Relaxed point defects in YOF (P4/nmm)

Each is one defect in a periodic cell, named by the atoms that it adds and removes. Nearby atoms may have rearranged, and its site needn't be the most stable one. Unless it was free, the lattice is the bulk crystal's, which may come from another functional.

Mg in place of one Y atom (F20MgO20Y19, charge +1), loosely relaxed in r2SCAN:
60
Lattice="3.8333 7.6667 -5.4504 3.8333 7.6667 5.4504 7.6667 -3.8333 -5.4504" pbc="T T T"
F 8.611 2.916 -8.173
F 10.668 4.733 -8.241
F 12.441 6.935 -8.08
Y 6.668 6.571 -6.732
Y 10.517 2.92 -6.629
Y 10.545 6.77 -6.638
O 6.735 4.736 -5.525
O 10.467 4.883 -5.495
O 4.866 6.694 -5.506
O 12.463 6.699 -5.45
O 12.474 10.507 -5.471
O 8.689 -0.992 -5.436
O 6.822 0.836 -5.438
O 8.653 2.876 -5.411
O 8.417 6.909 -5.448
O 10.567 8.614 -5.412
Y 4.831 0.9 -4.298
Y 4.847 4.776 -4.349
Y 8.586 4.84 -4.32
Mg 4.434 8.211 -4.25
Y 12.512 8.61 -4.32
Y 8.694 0.985 -4.225
Y 8.751 8.656 -4.165
F 10.546 4.718 -2.759
F 6.763 4.835 -2.771
F 4.818 6.725 -2.817
F 8.768 6.658 -2.752
F 10.534 12.481 -2.773
F 4.871 -1.083 -2.748
F 6.592 1.022 -2.703
F 8.613 2.83 -2.715
F 4.795 3.025 -2.726
F 2.831 4.85 -2.743
F 12.51 6.627 -2.715
F 10.596 8.598 -2.72
F 8.725 10.569 -2.733
F 6.929 8.584 -2.64
F 3.099 0.936 -2.464
Y 2.936 2.99 -1.272
Y 10.566 2.848 -1.178
Y 6.711 2.851 -1.159
Y 10.524 6.597 -1.159
Y 6.683 6.724 -1.166
Y 6.718 10.487 -1.148
Y 10.594 10.452 -1.14
O 4.753 6.727 -0.054
O 4.731 2.762 -0.015
O 10.543 4.744 -0.008
O 2.882 4.799 -0.033
O 6.678 4.761 -0.035
O 8.615 6.687 -0.04
O 8.678 10.459 -0.004
O 6.759 12.427 -0.021
O 6.696 8.604 0.102
O 1.952 1.704 0.287
Y 4.783 4.78 1.116
Y 8.626 4.76 1.119
Y 4.728 8.629 1.125
F 4.851 6.747 2.65
F 2.977 4.826 2.699

Mg in place of one Y atom (F20MgO20Y19, charge +3), loosely relaxed in r2SCAN:
60
Lattice="3.8333 7.6667 -5.4504 3.8333 7.6667 5.4504 7.6667 -3.8333 -5.4504" pbc="T T T"
F 12.483 6.683 -8.209
F 10.417 4.812 -8.124
Y 6.819 6.763 -6.709
Y 10.537 2.94 -6.599
Y 10.64 6.714 -6.614
O 8.541 -1.058 -5.458
O 6.715 0.979 -5.541
O 12.584 6.747 -5.46
O 8.667 6.773 -5.526
O 8.568 2.984 -5.444
O 10.575 4.849 -5.391
O 6.543 5.006 -5.429
O 6.588 8.556 -5.437
O 10.627 8.673 -5.445
O 4.409 7.411 -5.243
Y 4.842 0.872 -4.327
Y 8.55 1.003 -4.333
Y 8.598 4.882 -4.312
Y 8.687 8.624 -4.278
Y 12.555 8.678 -4.312
Y 4.795 4.681 -4.126
Mg 5.179 9.03 -4.042
F 4.721 -0.923 -2.764
F 6.707 0.917 -2.761
F 8.607 2.781 -2.756
F 2.852 4.694 -2.757
F 12.418 6.704 -2.756
F 8.585 6.766 -2.759
F 10.524 8.621 -2.759
F 6.689 8.701 -2.752
F 4.828 2.848 -2.704
F 6.793 4.714 -2.705
F 4.833 6.546 -2.653
F 12.437 10.484 -2.734
F 8.656 10.571 -2.713
F 10.588 12.465 -2.696
F 10.45 4.79 -2.612
Y 10.444 2.764 -1.413
Y 10.547 6.826 -1.299
Y 2.808 2.846 -1.204
Y 6.692 2.868 -1.158
Y 6.692 6.621 -1.145
Y 6.795 10.502 -1.148
Y 10.51 10.63 -1.143
O 4.711 2.808 -0.021
O 8.757 2.997 -0.039
O 2.774 4.763 -0.044
O 8.791 6.508 -0.028
O 6.777 8.533 -0.03
O 6.88 12.594 -0.038
O 11.103 4.508 0.123
O 6.659 4.736 0.061
O 4.757 6.684 0.058
O 8.644 10.52 0.075
Y 4.718 4.747 1.132
Y 4.846 8.637 1.141
Y 8.534 4.761 1.274
F 2.845 4.751 2.682
F 6.706 8.66 2.706
F 4.796 6.682 2.874

Mg in place of one Y atom (F20MgO20Y19, atomic moments summing to 0.9 μB), loosely relaxed in r2SCAN:
60
Lattice="3.8333 7.6667 -5.4504 3.8333 7.6667 5.4504 7.6667 -3.8333 -5.4504" pbc="T T T"
F 10.66 4.781 -8.254
F 8.611 2.909 -8.172
F 12.466 6.962 -8.029
Y 10.535 2.911 -6.648
Y 6.633 6.695 -6.625
Y 10.542 6.745 -6.622
O 6.701 4.784 -5.479
O 10.495 4.839 -5.493
O 4.758 6.677 -5.493
O 8.523 6.808 -5.462
O 6.815 0.857 -5.449
O 8.638 2.877 -5.437
O 12.444 6.693 -5.397
O 10.531 8.625 -5.435
O 12.445 10.523 -5.447
O 8.696 -1.116 -5.342
Mg 4.597 8.432 -4.498
Y 4.812 0.921 -4.294
Y 4.791 4.799 -4.311
Y 8.598 4.819 -4.324
Y 12.45 8.619 -4.294
Y 8.682 0.956 -4.249
Y 8.612 8.662 -4.242
F 10.546 4.744 -2.769
F 4.859 6.706 -2.781
F 4.849 -0.997 -2.749
F 2.949 0.954 -2.665
F 6.619 1.03 -2.724
F 8.623 2.833 -2.725
F 4.757 2.956 -2.713
F 2.842 4.842 -2.742
F 6.749 4.774 -2.747
F 8.691 6.658 -2.744
F 12.461 6.697 -2.656
F 10.526 8.632 -2.723
F 8.682 10.607 -2.726
F 10.555 12.5 -2.732
F 6.894 8.645 -2.61
Y 10.516 2.839 -1.168
Y 2.905 2.905 -1.185
Y 6.702 2.872 -1.154
Y 10.534 6.629 -1.163
Y 6.688 6.732 -1.177
Y 6.7 10.503 -1.128
Y 10.565 10.512 -1.145
O 10.512 4.759 -0.051
O 4.774 2.856 0.001
O 2.861 4.785 -0.033
O 6.701 4.798 -0.016
O 4.758 6.722 -0.034
O 8.624 6.713 -0.032
O 8.664 10.486 0.007
O 6.701 12.422 -0.004
O 2.711 1.028 0.092
O 6.692 8.608 0.062
Y 4.798 4.804 1.136
Y 8.644 4.793 1.139
Y 4.756 8.616 1.15
F 2.959 4.845 2.696
F 4.834 6.739 2.683

Mg in place of one Y atom (F20MgO20Y19, charge +2, atomic moments summing to 0.9 μB), loosely relaxed in r2SCAN:
60
Lattice="3.8333 7.6667 -5.4504 3.8333 7.6667 5.4504 7.6667 -3.8333 -5.4504" pbc="T T T"
F 10.623 4.719 -8.204
F 12.432 6.884 -8.129
Y 6.69 6.558 -6.758
Y 10.482 2.916 -6.605
Y 10.55 6.772 -6.631
O 6.727 4.741 -5.548
O 10.463 4.884 -5.485
O 4.901 6.767 -5.486
O 8.428 6.906 -5.461
O 8.834 -1.154 -5.433
O 6.862 0.778 -5.439
O 8.627 2.884 -5.39
O 12.472 6.71 -5.449
O 10.575 8.631 -5.413
Y 4.867 4.775 -4.363
Y 4.827 0.878 -4.31
Y 8.576 4.862 -4.323
Y 12.523 8.628 -4.334
Y 8.658 1.046 -4.168
Y 8.764 8.643 -4.166
Mg 4.372 8.166 -4.136
F 4.86 -1.063 -2.764
F 2.865 4.835 -2.763
F 6.759 4.858 -2.778
F 4.781 6.706 -2.786
F 8.763 6.669 -2.761
F 10.545 12.459 -2.785
F 6.609 1.025 -2.712
F 8.602 2.849 -2.706
F 4.833 3.031 -2.745
F 10.541 4.724 -2.745
F 12.499 6.643 -2.671
F 6.888 8.583 -2.677
F 10.579 8.598 -2.714
F 12.447 10.547 -2.721
F 8.697 10.571 -2.736
F 3.09 0.953 -2.471
Y 3.004 3.016 -1.37
Y 6.722 2.857 -1.157
Y 10.589 2.882 -1.174
Y 10.464 6.599 -1.192
Y 6.641 6.716 -1.164
Y 10.588 10.442 -1.146
Y 6.722 10.483 -1.146
O 8.59 6.679 -0.064
O 4.691 2.747 -0.023
O 8.659 2.865 -0.026
O 2.804 4.746 -0.038
O 6.648 4.754 -0.03
O 10.569 4.79 0.021
O 4.711 6.703 -0.032
O 8.688 10.437 -0.002
O 6.79 12.449 -0.034
O 6.682 8.593 0.095
O 1.971 1.604 0.303
Y 4.749 4.764 1.125
Y 8.606 4.767 1.117
Y 4.718 8.629 1.127
F 2.944 4.848 2.696
F 4.854 6.739 2.664

Mg in place of one Y atom (F48MgO48Y47, charge -1), loosely relaxed in r2SCAN:
144
Lattice="0 -7.6667 -10.9007 7.6667 11.5 0 7.6667 -11.5 0" pbc="T T T"
O 6.706 -14.382 -10.889
O 10.543 -14.381 -10.889
O 4.791 -12.458 -10.892
O 8.624 -12.472 -10.889
O 2.876 -10.534 -10.887
O 6.709 -10.544 -10.896
O 10.538 -10.543 -10.896
O 4.791 -8.625 -10.891
O 8.623 -8.629 -10.889
O 12.458 -8.624 -10.892
O 6.706 -6.708 -10.882
O 10.542 -6.709 -10.882
O 4.79 -4.792 -10.888
O 8.624 -4.787 -10.874
O 12.457 -4.793 -10.888
O 6.71 -2.872 -10.88
O 10.538 -2.872 -10.881
O 4.791 -0.958 -10.892
O 8.624 -0.944 -10.874
O 6.706 0.966 -10.887
Mg 0.959 -6.707 -10.226
Y 8.624 -14.435 -9.731
Y 8.624 -10.56 -9.739
Y 4.792 -10.541 -9.736
Y 12.457 -10.541 -9.736
Y 4.742 -6.709 -9.729
Y 8.624 -6.711 -9.731
Y 12.506 -6.709 -9.729
Y 4.789 -2.874 -9.733
Y 8.625 -2.856 -9.727
Y 12.459 -2.875 -9.733
Y 8.625 1.021 -9.726
F 6.672 -14.361 -8.172
F 4.791 -12.46 -8.167
F 8.623 -12.483 -8.164
F 6.73 -10.564 -8.173
F 10.517 -10.564 -8.173
F 4.831 -8.67 -8.174
F 12.418 -8.671 -8.174
F 8.624 -8.628 -8.17
F 6.709 -6.708 -8.155
F 10.539 -6.709 -8.155
F 8.624 -4.789 -8.157
F 4.83 -4.747 -8.171
F 12.418 -4.748 -8.172
F 2.906 -2.863 -8.173
F 6.73 -2.852 -8.16
F 10.519 -2.851 -8.16
F 4.79 -0.96 -8.166
F 6.672 0.945 -8.169
F 10.579 0.943 -8.169
F 3.012 -6.71 -8.091
F 14.236 -6.71 -8.09
F 0.956 -4.695 -8.104
F 8.624 -0.934 -8.149
F 8.626 2.774 -8.098
Y 6.708 -12.469 -6.605
Y 2.851 -8.6 -6.612
Y 6.701 -8.625 -6.602
Y 10.547 -8.625 -6.603
Y 2.85 -4.817 -6.614
Y 6.702 -4.79 -6.596
Y 10.546 -4.791 -6.596
Y 14.398 -4.817 -6.613
Y 2.873 -0.969 -6.605
Y 6.71 -0.949 -6.597
Y 10.538 -0.948 -6.598
Y 6.732 2.9 -6.612
O 6.705 -10.542 -5.452
O 10.544 -10.544 -5.453
O 4.786 -8.618 -5.451
O 8.625 -8.625 -5.452
O 2.869 -2.88 -5.451
O 4.795 2.882 -5.452
O 8.623 -12.458 -5.447
O 2.863 -6.708 -5.41
O 6.708 -6.709 -5.438
O 10.541 -6.709 -5.438
O 0.957 -4.802 -5.415
O 4.786 -4.798 -5.45
O 8.624 -4.793 -5.438
O 12.462 -4.798 -5.45
O 6.706 -2.874 -5.44
O 10.543 -2.874 -5.44
O 14.379 -2.881 -5.45
O 4.791 -0.96 -5.444
O 8.624 -0.958 -5.431
O 12.458 -0.959 -5.444
O 6.713 0.964 -5.446
O 10.536 0.964 -5.446
O 8.625 2.886 -5.411
O 6.719 4.791 -5.41
Y 8.624 -10.54 -4.299
Y 4.783 -6.708 -4.29
Y 8.624 -6.714 -4.291
Y 12.467 -6.709 -4.29
Y 0.957 -2.88 -4.294
Y 4.782 -2.883 -4.299
Y 8.624 -2.877 -4.289
Y 12.465 -2.882 -4.299
Y 4.795 0.965 -4.302
Y 8.624 0.969 -4.29
Y 12.453 0.966 -4.302
Y 8.624 4.793 -4.259
F 6.704 -10.547 -2.735
F 4.788 -8.629 -2.719
F 8.618 -8.624 -2.736
F 6.706 -6.701 -2.717
F 10.541 -6.707 -2.717
F 4.79 -4.791 -2.718
F 8.624 -4.792 -2.714
F 12.457 -4.792 -2.718
F 2.878 -2.882 -2.719
F 6.707 -2.876 -2.718
F 10.538 -2.88 -2.718
F 14.373 -2.877 -2.718
F 0.963 -0.959 -2.735
F 4.793 -0.955 -2.722
F 8.625 -0.957 -2.712
F 12.446 -0.959 -2.723
F 2.878 0.968 -2.736
F 6.71 0.957 -2.714
F 10.539 0.961 -2.714
F 4.803 2.876 -2.72
F 8.623 2.87 -2.691
F 6.708 4.797 -2.693
F 10.544 4.792 -2.693
F 8.625 6.714 -2.695
Y 6.71 -8.63 -1.137
Y 2.868 -4.785 -1.129
Y 6.71 -4.8 -1.135
Y 10.538 -4.799 -1.134
Y 2.87 -0.953 -1.138
Y 6.704 -0.952 -1.134
Y 10.544 -0.952 -1.135
Y 14.376 -0.95 -1.138
Y 2.875 2.868 -1.138
Y 6.707 2.872 -1.127
Y 10.542 2.872 -1.126
Y 6.715 6.715 -1.128
O 8.626 -8.642 -0.014
O 0.957 -0.94 -0.011
O 2.863 0.957 -0.004
O 14.387 0.96 -0.003
